Relaxed point defects in ZnSe2Li2 (P-4m2)

Each is one defect in a periodic cell, named by the atoms that it adds and removes. Nearby atoms may have rearranged, and its site needn't be the most stable one. Unless it was free, the lattice is the bulk crystal's, which may come from another functional.

Li in place of one Se atom (Li49Se47Zn24, charge -2, atomic moments summing to 0.5 μB), relaxed in r2SCAN+rVV10:
120
Lattice="8.2091 8.2091 0 -8.2091 8.2091 0 0 0 17.3067" pbc="T T T"
Zn -0.006 12.38 0.036
Zn -0.024 1.611 1.02
Se -0.002 6.084 1.318
Se -4.125 6.152 1.339
Se 4.124 6.151 1.337
Se -3.936 10.237 1.316
Se -0.003 10.24 1.314
Se 3.915 10.245 1.304
Se 0.002 14.42 1.304
Zn -6.173 9.7 2.186
Zn 6.143 9.891 2.247
Li 0.03 3.533 2.692
Zn -2.086 6.15 2.677
Zn 2.087 6.15 2.681
Zn -1.985 10.224 2.707
Zn 1.976 10.223 2.711
Zn -1.969 14.295 2.663
Zn 1.97 14.278 2.67
Se -2.017 4.103 4.108
Se 2.024 4.126 4.125
Se -2.027 8.177 4.144
Se 2.03 8.182 4.143
Se -6.094 8.067 4.179
Se 6.111 8.099 4.152
Se 2.062 12.249 4.157
Se -2.057 12.257 4.152
Li -4.064 4.065 5.523
Li 4.071 4.075 5.525
Li 4.093 8.153 5.547
Li -6.161 10.206 5.524
Li 6.173 10.201 5.546
Li 0.003 16.337 5.489
Li 0.005 4.123 5.615
Li -4.079 8.147 5.563
Li 0.001 8.178 5.571
Li 0 12.279 5.55
Li -2.031 6.115 5.669
Li 2.033 6.121 5.673
Li -2.059 10.229 5.676
Li 2.061 10.225 5.681
Li -2.067 14.309 5.681
Li 2.072 14.29 5.693
Se 0.005 2.022 7.094
Se -4.119 10.233 7.118
Se 0.001 10.234 7.148
Se 4.123 10.232 7.119
Se 0.001 14.325 7.149
Se -4.083 6.11 7.158
Se 4.091 6.118 7.155
Se -0.001 6.15 7.176
Li 0.002 4.072 8.642
Li -4.109 8.188 8.63
Li 4.113 8.188 8.63
Li -6.165 10.243 8.608
Li -2.064 10.247 8.635
Li 2.066 10.246 8.635
Li 6.171 10.241 8.61
Li -4.109 12.281 8.64
Li 4.113 12.278 8.643
Li -2.055 14.345 8.646
Li 2.057 14.344 8.647
Li 0.002 16.399 8.614
Li -2.051 6.134 8.659
Li 2.055 6.136 8.656
Li 0 8.198 8.658
Li 0 12.289 8.653
Se -6.16 8.203 10.14
Se -2.057 8.2 10.15
Se 2.058 8.2 10.15
Se 6.162 8.201 10.141
Se -2.051 4.08 10.156
Se 2.055 4.083 10.157
Se -2.053 12.299 10.157
Se 2.054 12.298 10.156
Li -2.066 6.146 11.604
Li 2.068 6.149 11.608
Li -2.055 10.25 11.608
Li 2.054 10.25 11.608
Li 6.164 10.248 11.624
Li -6.164 10.25 11.624
Li -2.04 14.365 11.619
Li 2.039 14.366 11.616
Li 0 0.005 11.744
Li 0.001 4.082 11.748
Li -4.109 8.21 11.732
Li 0 8.198 11.739
Li 4.109 8.207 11.734
Li -4.095 12.315 11.765
Li 0 12.317 11.763
Li 4.098 12.311 11.761
Se 0 6.142 13.132
Se -4.134 6.174 13.146
Se 4.091 10.249 13.149
Se 0 10.252 13.148
Se -0.001 2.045 13.17
Se 4.135 6.176 13.161
Se -4.093 10.253 13.151
Se -0.001 14.381 13.158
Zn 2.068 6.141 14.572
Zn -2.075 6.156 14.562
Zn -6.132 10.183 14.641
Zn 6.13 10.187 14.639
Zn -2.052 10.292 14.603
Zn 2.05 10.285 14.604
Zn -6.184 6.293 14.67
Zn 6.194 6.303 14.683
Se -2.111 4.116 15.874
Se 2.079 4.102 15.896
Se -2.035 8.198 15.901
Se 2.039 8.193 15.906
Se 2.026 12.348 15.91
Se -2.038 12.352 15.915
Se -6.251 8.259 16.061
Se 6.268 8.278 16.083
Zn -0.036 3.92 17.226
Zn -4.127 8.209 17.219
Zn 4.136 8.208 17.225
Zn 0.001 8.177 17.281
Zn -4.089 12.3 17.291
Zn 4.072 12.31 17.286

Zn in place of one Se atom (Li48Se47Zn25, charge +4), loosely relaxed in r2SCAN+rVV10:
120
Lattice="8.2091 8.2091 0 -8.2091 8.2091 0 0 0 17.3067" pbc="T T T"
Zn 0.001 8.228 0.024
Zn 0 12.308 0.044
Zn -4.107 4.141 0.054
Zn 0.001 4.104 0.08
Zn 4.107 4.14 0.053
Zn -3.778 8.208 0.238
Zn 3.779 8.206 0.239
Zn 0.001 0.046 0.345
Se -0.001 6.175 1.343
Se -4.103 6.16 1.393
Se 4.108 6.157 1.394
Se -4.1 10.288 1.368
Se 0.001 10.268 1.353
Se 4.101 10.288 1.37
Se -0.002 14.341 1.393
Se 0.001 2.118 1.455
Zn -2.02 6.158 2.745
Zn 2.021 6.158 2.744
Zn -2.025 10.281 2.745
Zn 2.025 10.281 2.746
Zn -6.153 6.174 2.771
Zn 6.153 6.173 2.771
Zn -6.12 10.271 2.783
Zn 6.121 10.271 2.783
Se -2.063 4.121 4.13
Se 2.065 4.121 4.129
Se -6.148 8.22 4.131
Se -2.05 8.221 4.11
Se 2.05 8.221 4.11
Se 6.148 8.219 4.131
Se -2.052 12.327 4.124
Se 2.053 12.327 4.125
Li 0 0.011 5.532
Li 0.001 4.123 5.532
Li 0 8.224 5.547
Li -4.11 4.121 5.559
Li 4.111 4.121 5.559
Li -4.093 8.22 5.553
Li 4.094 8.22 5.553
Li 0 12.325 5.55
Li -2.062 2.069 5.689
Li 2.063 2.069 5.689
Li -6.151 6.167 5.701
Li -2.054 6.175 5.695
Li 2.055 6.175 5.694
Li 6.152 6.167 5.701
Li -2.047 10.271 5.694
Li 2.048 10.271 5.694
Se 0 2.067 7.104
Se -4.101 6.17 7.137
Se 0.001 6.168 7.126
Se 4.102 6.17 7.137
Se -4.098 10.274 7.131
Se 0 10.277 7.132
Se 4.099 10.274 7.131
Se 0.001 14.383 7.126
Li 0.001 0.025 8.533
Li -2.045 2.066 8.563
Li 2.045 2.066 8.564
Li -4.116 4.117 8.6
Li 0.001 4.109 8.558
Li 4.117 4.116 8.6
Li -6.156 6.162 8.599
Li -2.046 6.176 8.608
Li 2.047 6.176 8.608
Li 6.157 6.162 8.599
Li -4.073 8.222 8.597
Li 0.001 8.223 8.611
Li 4.073 8.222 8.597
Li -2.045 10.274 8.615
Li 2.045 10.274 8.615
Li 0 12.33 8.597
Se -2.053 4.093 10.157
Se 2.055 4.093 10.157
Se -6.139 8.229 10.156
Se -2.04 8.215 10.161
Se 2.04 8.215 10.161
Se 6.14 8.229 10.156
Se -2.051 12.348 10.167
Se 2.052 12.348 10.167
Li -5.817 10.266 11.405
Li 5.817 10.266 11.403
Li 0 16.205 11.373
Li 0 4.224 11.497
Li -2.028 6.163 11.542
Li 2.028 6.163 11.542
Li -1.98 10.273 11.525
Li 1.979 10.273 11.525
Li -6.035 6.177 11.556
Li 6.035 6.177 11.555
Li 0 12.316 11.617
Li -4.128 4.146 11.711
Li 4.129 4.144 11.711
Li -4.033 8.191 11.702
Li 0 8.184 11.746
Li 4.033 8.19 11.702
Se -4.027 10.265 13.139
Se -0.001 10.318 13.132
Se 4.027 10.265 13.137
Se 0.001 6.042 13.162
Se -4.046 6.175 13.151
Se 4.047 6.174 13.151
Se 0.001 14.447 13.191
Zn -5.887 6.028 14.639
Zn 5.889 6.028 14.639
Zn -2.016 6.162 14.575
Zn 2.016 6.16 14.576
Zn -1.955 10.273 14.583
Zn 1.954 10.273 14.582
Zn 0.001 16.105 14.831
Zn -5.503 10.331 14.954
Zn 5.505 10.333 14.954
Se -2.018 8.214 15.904
Se 2.019 8.215 15.903
Se -2.037 4.138 15.976
Se 2.039 4.134 15.972
Se -6.155 8.216 15.978
Se 6.156 8.216 15.98
Se -2.054 12.288 15.978
Se 2.054 12.287 15.977

Zn in place of one Se atom (Li48Se47Zn25, charge -2), loosely relaxed in r2SCAN+rVV10:
120
Lattice="8.2091 8.2091 0 -8.2091 8.2091 0 0 0 17.3067" pbc="T T T"
Zn 0.31 4.098 0.428
Zn -7.837 8.22 0.431
Se -4.074 10.262 1.229
Zn -0.577 2.027 1.337
Zn 1.723 2.095 1.268
Se 4.108 6.169 1.348
Se -0.145 10.261 1.345
Se 3.805 10.262 1.336
Se -4.109 6.152 1.352
Se 0.004 6.318 1.418
Se 0.016 14.213 1.414
Zn -2.073 6.147 2.724
Zn 6.151 6.184 2.717
Zn -2.157 10.267 2.745
Zn 1.848 10.26 2.742
Zn 5.818 10.279 2.704
Zn 2.061 6.176 2.762
Zn 2.057 14.341 2.777
Se 2.01 4.196 4.127
Se -6.198 8.109 4.139
Se -2.16 4.155 4.208
Se -2.104 8.222 4.162
Se 2.018 8.246 4.189
Se 6.053 8.169 4.204
Se -2.1 12.309 4.16
Se 2.02 12.269 4.195
Li 2.017 2.049 5.377
Li -0.021 4.141 5.499
Li 4.017 4.127 5.535
Li -4.193 8.184 5.544
Li -0.022 16.379 5.505
Li -0.039 8.21 5.569
Li 4.051 8.194 5.623
Li -0.04 12.313 5.569
Li 4.05 12.326 5.63
Li 2.005 6.131 5.687
Li -2.118 6.169 5.728
Li 6.093 6.15 5.724
Li -2.097 10.266 5.699
Li 2.046 10.258 5.717
Li 6.149 10.263 5.663
Li 2.006 14.385 5.698
Se 0.002 2.051 7.093
Se -4.149 10.261 7.116
Se -4.142 6.153 7.203
Se -0.041 6.177 7.172
Se 4.064 6.156 7.196
Se -0.024 10.26 7.163
Se 4.097 10.259 7.18
Se -0.043 14.342 7.176
Li -0.004 0.009 8.609
Li -2.032 2.05 8.626
Li 2.031 2.052 8.587
Li -0.003 4.093 8.609
Li 4.084 4.088 8.634
Li -4.124 8.224 8.636
Li -2.091 10.26 8.63
Li -2.073 6.154 8.666
Li 2.02 6.16 8.66
Li 6.133 6.155 8.665
Li -0.015 8.216 8.657
Li 4.103 8.211 8.671
Li 2.038 10.26 8.661
Li -0.016 12.303 8.66
Li 4.104 12.307 8.675
Li 2.02 14.36 8.663
Se -2.033 4.088 10.16
Se 2.05 4.095 10.157
Se -6.159 8.217 10.157
Se -2.06 8.214 10.163
Se 2.052 8.217 10.176
Se 6.174 8.222 10.16
Se -2.061 12.304 10.163
Se 2.051 12.304 10.178
Li -2.019 2.05 11.633
Li -2.024 6.148 11.595
Li -6.13 6.16 11.599
Li 2.079 6.154 11.598
Li -6.149 10.261 11.606
Li -2.041 10.259 11.601
Li 2.079 10.261 11.631
Li -2.025 14.37 11.593
Li -4.077 4.08 11.738
Li 0.021 4.091 11.743
Li -8.189 8.221 11.74
Li -4.091 8.197 11.749
Li 0.003 8.208 11.745
Li 4.132 8.232 11.738
Li -4.091 12.322 11.749
Li 0.003 12.312 11.746
Se -4.047 6.119 13.136
Se 0.024 6.148 13.136
Se 4.161 6.193 13.133
Se 0.023 14.375 13.136
Se 0.024 2.051 13.179
Se -4.088 10.26 13.151
Se 0.026 10.26 13.154
Se 4.153 10.261 13.191
Zn -6.113 6.116 14.539
Zn 2.099 6.194 14.542
Zn -1.999 6.043 14.624
Zn 6.204 6.286 14.624
Zn -6.131 10.261 14.626
Zn -2.034 10.263 14.575
Zn 2.087 10.26 14.594
Zn -2.006 2.051 14.695
Se 2.111 4.175 15.869
Se -6.085 8.136 15.863
Se -1.998 8.179 15.863
Se 2.073 8.213 15.922
Se 2.074 12.309 15.918
Se -1.996 12.351 15.859
Se -1.925 4.08 16.067
Se 6.287 8.241 16.069
Zn -4.033 8.169 17.226
Zn -4.035 12.357 17.226
Zn -4.057 4.091 17.301
Zn 0.006 8.243 17.276
Zn 4.159 8.229 17.297
Zn 0.009 12.283 17.278

Zn in place of one Se atom (Li48Se47Zn25, charge -4), loosely relaxed in r2SCAN+rVV10:
120
Lattice="8.2091 8.2091 0 -8.2091 8.2091 0 0 0 17.3067" pbc="T T T"
Zn -4.134 8.258 0.014
Zn -4.133 12.264 0.014
Zn 0.148 3.972 0.478
Zn -8.063 8.343 0.468
Zn -1.287 2.05 1.056
Se -4.105 6.144 1.32
Se 4.104 6.168 1.319
Se 0.004 6.296 1.384
Se -4.179 10.261 1.405
Se -0.013 10.262 1.35
Se 4.161 10.262 1.37
Se 0.003 14.226 1.38
Zn 1.3 2.044 1.552
Zn -2.108 10.261 2.643
Zn 2.104 10.262 2.627
Zn 6.145 6.144 2.731
Zn -2.063 6.171 2.731
Zn 2.07 6.22 2.73
Zn 2.067 14.307 2.729
Zn -0.413 2.073 3.304
Se -6.116 7.946 4.247
Se -2.079 8.247 4.167
Se 2.067 8.278 4.169
Se 2.069 12.247 4.168
Se -2.08 12.276 4.166
Se -2.088 4.272 4.255
Se 2.092 4.371 4.25
Se 6.121 8.043 4.252
Li 1.898 2.053 4.99
Li 0.012 4.224 5.541
Li -0.009 8.236 5.521
Li 6.108 10.26 5.494
Li -0.009 12.287 5.518
Li 0.011 16.302 5.534
Li -4.097 4.142 5.589
Li 4.064 4.134 5.591
Li -4.145 8.18 5.59
Li 4.112 8.171 5.587
Li -2.07 6.215 5.738
Li 2.061 6.251 5.748
Li -2.095 10.262 5.673
Li 2.067 10.262 5.677
Li -2.07 14.31 5.735
Li 2.061 14.275 5.747
Se -0.016 2.053 7.054
Se -4.137 10.261 7.124
Se -0.01 6.226 7.219
Se -0.011 10.262 7.157
Se 4.104 10.261 7.157
Se -0.01 14.299 7.216
Se -4.108 6.148 7.252
Se 4.101 6.165 7.251
Li 2.011 2.053 8.521
Li -0.012 0.014 8.578
Li -2.028 2.052 8.577
Li -0.013 4.091 8.58
Li -4.131 8.238 8.639
Li -2.091 10.261 8.612
Li 2.05 10.261 8.63
Li -4.131 12.285 8.638
Li -2.055 6.166 8.681
Li 2.037 6.165 8.676
Li -0.015 8.244 8.665
Li 4.109 8.226 8.663
Li -0.015 12.28 8.664
Li 4.109 12.296 8.663
Li -2.055 14.357 8.679
Li 2.036 14.357 8.675
Se 2.022 4.085 10.139
Se -6.187 8.229 10.139
Se -2.044 4.086 10.155
Se -2.07 8.231 10.168
Se 2.044 8.231 10.171
Se 6.165 8.227 10.154
Se -2.07 12.291 10.167
Se 2.043 12.292 10.17
Li -2.046 2.052 11.627
Li 2.018 2.052 11.607
Li -2.059 6.158 11.591
Li 2.029 6.152 11.585
Li 6.15 6.156 11.59
Li -2.077 10.261 11.629
Li 2.05 10.261 11.634
Li 2.03 14.371 11.584
Li -0.009 4.097 11.743
Li 4.074 4.089 11.717
Li -4.135 8.224 11.719
Li -0.014 8.222 11.738
Li 4.104 8.221 11.732
Li 8.2 8.216 11.741
Li -0.014 12.301 11.738
Li 4.104 12.301 11.732
Se -4.121 6.161 13.08
Se -0.013 6.169 13.112
Se 4.088 6.15 13.079
Se -4.137 10.261 13.147
Se -0.012 14.355 13.111
Se -0.002 2.052 13.159
Se -0.011 10.261 13.154
Se 4.108 10.261 13.151
Zn -2.088 6.135 14.579
Zn 2.052 6.137 14.573
Zn -6.156 6.174 14.572
Zn 6.121 6.176 14.577
Zn -2.09 10.262 14.599
Zn 2.061 10.26 14.61
Zn -2.045 2.054 14.684
Zn 2.021 2.054 14.691
Se -2.01 4.149 15.916
Se 2.036 4.159 15.918
Se -6.172 8.154 15.915
Se -2.065 8.212 15.907
Se 2.05 8.198 15.905
Se 6.199 8.163 15.914
Se -2.064 12.311 15.91
Se 2.051 12.323 15.907
Zn -0.003 8.246 17.285
Zn 4.147 8.264 17.29
Zn -0.003 12.275 17.284
Zn 4.148 12.258 17.289

Zn in place of one Se atom (Li48Se47Zn25, charge +3, atomic moments summing to 0.4 μB), loosely relaxed in r2SCAN+rVV10:
120
Lattice="8.2091 8.2091 0 -8.2091 8.2091 0 0 0 17.3067" pbc="T T T"
Zn -4.112 4.123 0.035
Zn 4.112 4.123 0.035
Zn 0.002 8.205 0.025
Zn 0.001 12.3 0.036
Zn 0 4.087 0.061
Zn -3.925 8.216 0.128
Zn 3.927 8.217 0.127
Zn 0.001 0.011 0.209
Se 0 6.154 1.344
Se 0 2.075 1.413
Se -4.106 6.159 1.364
Se 4.105 6.161 1.362
Se -4.097 10.279 1.361
Se 0.001 10.252 1.35
Se 4.098 10.279 1.359
Se -0.001 14.339 1.385
Zn -6.152 6.167 2.747
Zn -2.03 6.162 2.734
Zn 2.03 6.162 2.734
Zn 6.15 6.167 2.747
Zn -2.03 10.267 2.737
Zn 2.03 10.267 2.737
Zn -6.128 10.265 2.751
Zn 6.128 10.265 2.75
Se -2.063 4.114 4.126
Se 2.063 4.114 4.126
Se -6.147 8.214 4.134
Se -2.051 8.212 4.125
Se 2.052 8.212 4.125
Se 6.147 8.214 4.134
Se -2.055 12.32 4.127
Se 2.056 12.32 4.127
Li 0 0.004 5.537
Li 0 4.116 5.536
Li -4.107 4.114 5.561
Li 4.108 4.114 5.561
Li -4.096 8.214 5.561
Li 0.001 8.215 5.555
Li 4.097 8.214 5.561
Li 0 12.32 5.55
Li -2.061 2.063 5.689
Li 2.061 2.063 5.689
Li -6.15 6.162 5.7
Li -2.053 6.165 5.697
Li 2.055 6.165 5.697
Li 6.152 6.161 5.7
Li -2.049 10.268 5.695
Li 2.051 10.268 5.695
Se 0 2.06 7.118
Se -4.1 6.162 7.15
Se 0.001 6.157 7.139
Se -4.1 10.27 7.142
Se 0.001 10.271 7.139
Se 4.101 10.27 7.142
Se 0.001 14.375 7.134
Se 4.101 6.162 7.15
Li 0.001 0.013 8.564
Li -2.048 2.058 8.594
Li 2.048 2.058 8.594
Li 0.001 4.101 8.589
Li -6.158 6.159 8.618
Li -2.045 6.163 8.63
Li 2.046 6.163 8.63
Li 6.158 6.159 8.618
Li -4.078 8.218 8.616
Li 0.001 8.215 8.624
Li 4.079 8.218 8.617
Li -2.045 10.269 8.63
Li 2.045 10.269 8.63
Li -4.095 12.318 8.625
Li 0.001 12.323 8.615
Li 4.096 12.318 8.625
Se -2.047 4.078 10.183
Se 2.048 4.078 10.183
Se -6.146 8.226 10.164
Se -2.041 8.208 10.169
Se 2.043 8.208 10.169
Se 6.147 8.226 10.165
Se -2.047 12.342 10.176
Se 2.048 12.342 10.176
Li -5.915 10.248 11.501
Li 5.915 10.248 11.5
Li -1.987 10.269 11.545
Li 1.987 10.269 11.545
Li 0.001 16.322 11.458
Li 0 4.19 11.568
Li -6.081 6.177 11.577
Li -2.045 6.157 11.57
Li 2.045 6.157 11.57
Li 6.082 6.177 11.577
Li -4.128 4.13 11.729
Li 4.129 4.129 11.729
Li -4.049 8.185 11.717
Li 4.05 8.185 11.717
Li 0 12.363 11.669
Li 0 8.191 11.759
Se -4.043 10.252 13.148
Se 0 10.329 13.149
Se 4.043 10.253 13.148
Se 0.001 6.062 13.169
Se -4.084 6.162 13.173
Se 4.085 6.162 13.172
Se 0.001 14.534 13.251
Zn 0.005 0.386 14.346
Zn -6.015 6.058 14.634
Zn 6.017 6.061 14.633
Zn -2.034 6.157 14.578
Zn 2.036 6.157 14.579
Zn -1.978 10.257 14.605
Zn 1.978 10.256 14.604
Zn -5.667 10.294 14.857
Zn 5.661 10.295 14.861
Se -2.027 8.201 15.918
Se 2.029 8.202 15.918
Se -2.038 4.115 15.958
Se 2.037 4.114 15.958
Se -6.191 8.195 15.958
Se 6.194 8.197 15.956
Se -2.049 12.284 15.969
Se 2.051 12.282 15.969

Zn in place of one Se atom (Li48Se47Zn25, charge -1, atomic moments summing to 0.6 μB), loosely relaxed in r2SCAN+rVV10:
120
Lattice="8.2091 8.2091 0 -8.2091 8.2091 0 0 0 17.3067" pbc="T T T"
Zn -4.036 4.068 0.023
Zn -0.076 16.321 0.07
Zn 0.384 4.091 0.311
Se -4.117 6.147 1.348
Se 4.091 6.14 1.338
Se 3.951 10.225 1.349
Se -4.105 10.287 1.326
Zn -0.205 1.877 1.384
Se -0.004 6.26 1.404
Se -0.06 10.239 1.355
Se -0.028 14.245 1.364
Zn 1.906 2.979 2.04
Zn -2.088 6.149 2.728
Zn -6.179 6.189 2.727
Zn 6.134 6.153 2.72
Zn 2.054 6.283 2.737
Zn 6.019 10.185 2.653
Zn -2.1 10.275 2.72
Zn 1.959 10.296 2.726
Se -2.101 4.12 4.147
Se -6.24 8.204 4.061
Se -2.082 8.219 4.142
Se 2.061 4.233 4.165
Se 6.064 8.149 4.188
Se 2.032 8.271 4.186
Se -2.077 12.306 4.162
Se 2.029 12.314 4.153
Li 2.021 2.034 5.502
Li -0.032 4.136 5.528
Li -4.193 8.207 5.476
Li 8.182 8.186 5.507
Li 4.087 4.117 5.582
Li -6.204 6.226 5.647
Li -0.035 8.226 5.568
Li 4.071 8.213 5.618
Li 6.143 10.261 5.65
Li -0.017 12.323 5.568
Li 4.077 12.338 5.571
Li -2.095 6.171 5.697
Li 2.027 6.218 5.713
Li 6.12 6.15 5.721
Li -2.083 10.255 5.695
Li 2.045 10.303 5.71
Se -0.004 2.057 7.098
Se -4.139 6.168 7.147
Se -4.146 10.259 7.113
Se -0.026 6.173 7.152
Se 4.074 6.157 7.182
Se -0.018 10.264 7.155
Se 4.098 10.27 7.158
Se -0.026 14.356 7.159
Li -0.004 0.006 8.62
Li 2.03 2.042 8.605
Li -2.045 2.057 8.627
Li -4.111 4.113 8.645
Li -0.012 4.098 8.619
Li 4.082 4.089 8.64
Li -2.078 6.16 8.645
Li -4.122 8.215 8.627
Li -2.083 10.257 8.632
Li 2.033 14.36 8.644
Li 2.027 6.154 8.662
Li 6.142 6.156 8.656
Li -0.013 8.216 8.656
Li 4.1 8.217 8.664
Li 2.043 10.26 8.656
Li -0.011 12.311 8.652
Se -2.05 4.1 10.154
Se 2.035 4.084 10.151
Se -6.157 8.199 10.161
Se -2.065 8.205 10.16
Se 2.047 8.209 10.173
Se 6.164 8.218 10.155
Se -2.063 12.3 10.156
Se 2.054 12.304 10.169
Li -2.041 2.05 11.612
Li -6.136 6.141 11.611
Li -2.045 6.148 11.607
Li 2.049 6.137 11.586
Li -6.159 10.245 11.598
Li -2.053 10.252 11.597
Li 2.067 10.257 11.62
Li -2.04 14.363 11.577
Li 0.001 4.088 11.738
Li -8.203 8.203 11.738
Li -0.006 8.197 11.748
Li 4.119 8.219 11.745
Li -4.113 12.289 11.725
Li 0 12.301 11.737
Li 4.12 12.297 11.743
Li -4.094 8.174 11.761
Se 4.11 6.145 13.108
Se 0.02 14.355 13.144
Se 0.002 2.041 13.171
Se -4.05 6.107 13.201
Se -0.007 6.135 13.163
Se -4.107 10.236 13.158
Se 0.01 10.247 13.159
Se 4.144 10.264 13.192
Zn 2.071 6.172 14.544
Zn -2.053 14.339 14.541
Zn -6.131 6.143 14.587
Zn -6.161 10.223 14.609
Zn -2.052 10.202 14.578
Zn 2.077 10.26 14.589
Zn -2.011 2.044 14.678
Zn -1.997 6.019 14.687
Se 2.135 4.133 15.854
Se 6.118 8.131 15.912
Se -6.196 8.168 15.941
Se -2.079 8.158 15.935
Se 2.03 8.197 15.92
Se -1.992 12.288 15.877
Se 2.101 12.302 15.939
Se -1.856 4.014 16.148
Zn -4.024 12.303 17.224
Zn -4.151 8.204 17.294
Zn -0.027 8.222 17.277
Zn 4.087 8.193 17.287
Zn 0.032 12.257 17.284

Zn in place of one Se atom (Li48Se47Zn25, charge -3, atomic moments summing to 0.5 μB), loosely relaxed in r2SCAN+rVV10:
120
Lattice="8.2091 8.2091 0 -8.2091 8.2091 0 0 0 17.3067" pbc="T T T"
Zn 4.035 4.062 0.028
Zn -4.225 8.321 0.067
Zn 0.076 4.024 0.297
Zn 8.021 8.357 0.382
Se -4.112 6.169 1.308
Se 4.11 6.191 1.31
Se 0.001 6.329 1.336
Se -0.005 14.199 1.329
Zn -1.08 2.196 1.388
Se -0.023 10.261 1.386
Se 4.29 10.284 1.404
Se -4.31 10.316 1.47
Zn 1.17 2.886 2.308
Zn -2.176 10.25 2.625
Zn 2.163 10.255 2.586
Zn -2.053 6.182 2.696
Zn 2.057 6.281 2.681
Zn -2.054 14.249 2.683
Zn 2.066 14.205 2.676
Zn 0.101 0.82 2.996
Se -2.098 8.248 4.142
Se -2.027 4.278 4.161
Se 2.104 4.367 4.207
Se -6.178 7.896 4.229
Se 6.256 7.977 4.195
Se 2.108 8.277 4.15
Se 2.075 12.222 4.154
Se -2.071 12.251 4.161
Li 1.934 2.042 5.193
Li -1.922 2.069 5.233
Li -4.031 4.115 5.513
Li 0.007 4.235 5.519
Li -0.006 8.239 5.487
Li 4.194 8.206 5.54
Li -0.001 12.246 5.517
Li 4.09 4.126 5.574
Li -4.146 8.17 5.574
Li -2.062 6.193 5.687
Li 2.067 6.283 5.728
Li -2.088 10.237 5.668
Li 2.087 10.248 5.684
Li -2.022 14.256 5.731
Li 0.027 16.246 5.707
Li 2.046 14.196 5.758
Se 0.004 2.043 7.036
Se -4.159 10.256 7.094
Se -0.007 10.25 7.149
Se 4.151 10.259 7.101
Se -4.109 6.147 7.205
Se 0 6.221 7.186
Se 4.119 6.166 7.196
Se -0.001 14.263 7.245
Li -2.021 2.054 8.546
Li 2.012 2.05 8.546
Li -0.01 4.098 8.576
Li 4.074 4.084 8.626
Li -4.137 8.225 8.629
Li 4.118 8.236 8.629
Li 8.2 8.21 8.618
Li -2.097 10.258 8.608
Li 2.081 10.261 8.609
Li 4.117 12.288 8.63
Li -2.056 6.17 8.658
Li 2.049 6.171 8.656
Li -0.012 8.236 8.659
Li -0.012 12.252 8.694
Li 2.057 14.347 8.688
Li -2.062 14.35 8.686
Se -2.05 4.102 10.143
Se 2.02 4.096 10.13
Se -6.186 8.222 10.145
Se 6.158 8.226 10.146
Se -2.083 8.231 10.157
Se 2.051 8.231 10.153
Se -2.086 12.291 10.17
Se 2.053 12.292 10.171
Li -2.057 2.063 11.603
Li 2.011 2.059 11.602
Li -2.085 6.171 11.605
Li 2.019 6.163 11.586
Li 6.137 6.16 11.602
Li -2.092 10.26 11.63
Li 2.046 10.261 11.624
Li 2.02 14.367 11.612
Li -0.021 4.12 11.741
Li 4.058 4.094 11.73
Li -4.147 8.225 11.732
Li -0.02 8.232 11.726
Li 4.1 8.223 11.735
Li -0.02 12.308 11.75
Li -4.113 4.117 11.75
Li 8.188 8.216 11.751
Se -0.017 2.065 13.149
Se -4.158 6.188 13.143
Se -0.032 6.194 13.129
Se 4.067 6.154 13.104
Se 4.107 10.274 13.148
Se -0.022 14.363 13.146
Se -4.16 10.262 13.16
Se -0.027 10.266 13.158
Zn -2.106 6.182 14.599
Zn 2.027 6.175 14.588
Zn 6.109 6.152 14.578
Zn -2.107 10.267 14.599
Zn 2.056 10.292 14.585
Zn -2.048 2.081 14.661
Zn 1.999 2.059 14.675
Zn -6.2 6.241 14.663
Se -1.997 4.171 15.917
Se 2.008 4.159 15.921
Se -2.138 8.246 15.948
Se 2.039 8.244 15.914
Se 6.142 8.17 15.882
Se -2.101 12.307 15.928
Se 2.062 12.329 15.925
Se -6.306 8.247 16.04
Zn -4.043 4.056 17.299
Zn -0.04 8.295 17.268
Zn 4.127 8.313 17.297
Zn -0.018 12.224 17.26
